Relaxed structures: Hf2Ti2Al3

One point defect at a time was put into Hf2Ti2Al3: Al vacancy; Al-on-Ti antisite. The perfect cell has 28 atoms. Its lattice was held, and the atoms relaxed.

A neutral Al vacancy in Hf2Ti2Al3 (Cmmm), 28-atom cell, relaxed in r2SCAN:
{"group": "C2/m", "cell": {"a": 10.497, "b": 10.308, "c": 10.497, "beta": 120.0}, "sites": [["Al", "2a", 0, 0, 0], ["Al", "2b", 0, 0.5, 0], ["Al", "2d", 0, 0.5, 0.5], ["Al", "4i", 0.0015, 0.5, 0.7494], ["Al", "4i", 0.0049, 0, 0.7436], ["Al", "4i", 0.2443, 0, 0.504], ["Al", "4i", 0.2495, 0, 0.0008], ["Hf", "8j", 0.0831, 0.2493, 0.9156], ["Hf", "8j", 0.085, 0.2513, 0.4166], ["Ti", "8j", 0.2414, 0.3653, 0.2434], ["Ti", "8j", 0.2472, 0.1324, 0.2507]]}

A neutral Al vacancy in Hf2Ti2Al3 (Cmmm), 28-atom cell, relaxed in PBEsol:
{"group": "C2/m", "cell": {"a": 10.451, "b": 10.209, "c": 10.451, "beta": 120.0}, "sites": [["Al", "2a", 0, 0, 0], ["Al", "2c", 0, 0, 0.5], ["Al", "2d", 0, 0.5, 0.5], ["Al", "4i", 0.0014, 0, 0.2494], ["Al", "4i", 0.0061, 0.5, 0.2423], ["Al", "4i", 0.2433, 0.5, 0.005], ["Al", "4i", 0.2495, 0.5, 0.5005], ["Hf", "8j", 0.0832, 0.2508, 0.4155], ["Hf", "8j", 0.0848, 0.2489, 0.917], ["Ti", "8j", 0.2414, 0.1357, 0.7438], ["Ti", "8j", 0.2466, 0.3681, 0.7507]]}

A neutral Al-on-Ti antisite in Hf2Ti2Al3 (Cmmm), 28-atom cell, relaxed in r2SCAN:
{"group": "Fmm2", "cell": {"a": 10.497, "b": 18.181, "c": 10.308}, "sites": [["Al", "4a", 0, 0, 0.1124], ["Al", "8c", 0, 0.2498, 0.2504], ["Al", "8d", 0.2489, 0, 0.7516], ["Al", "16e", 0.1252, 0.1249, 0.749], ["Al", "16e", 0.1254, 0.1255, 0.253], ["Hf", "8c", 0, 0.166, 0.0004], ["Hf", "8c", 0, 0.167, 0.5004], ["Hf", "16e", 0.2485, 0.0831, 0.9998], ["Ti", "4a", 0, 0, 0.3854], ["Ti", "4a", 0, 0, 0.6121], ["Ti", "4a", 0, 0, 0.8673], ["Ti", "8b", 0.25, 0.25, 0.1186], ["Ti", "8b", 0.25, 0.25, 0.3864]]}

A neutral Al-on-Ti antisite in Hf2Ti2Al3 (Cmmm), 28-atom cell, relaxed in PBEsol:
{"group": "Fmm2", "cell": {"a": 10.451, "b": 18.102, "c": 10.209}, "sites": [["Al", "4a", 0, 0, 0.1117], ["Al", "8c", 0, 0.2498, 0.2505], ["Al", "8d", 0.2489, 0, 0.7517], ["Al", "16e", 0.1253, 0.1249, 0.7491], ["Al", "16e", 0.1255, 0.1256, 0.2533], ["Hf", "8c", 0, 0.1659, 0.0004], ["Hf", "8c", 0, 0.1671, 0.5005], ["Hf", "16e", 0.2485, 0.0832, 0.9997], ["Ti", "4a", 0, 0, 0.3856], ["Ti", "4a", 0, 0, 0.6116], ["Ti", "4a", 0, 0, 0.8655], ["Ti", "8b", 0.25, 0.25, 0.1186], ["Ti", "8b", 0.25, 0.25, 0.3869]]}
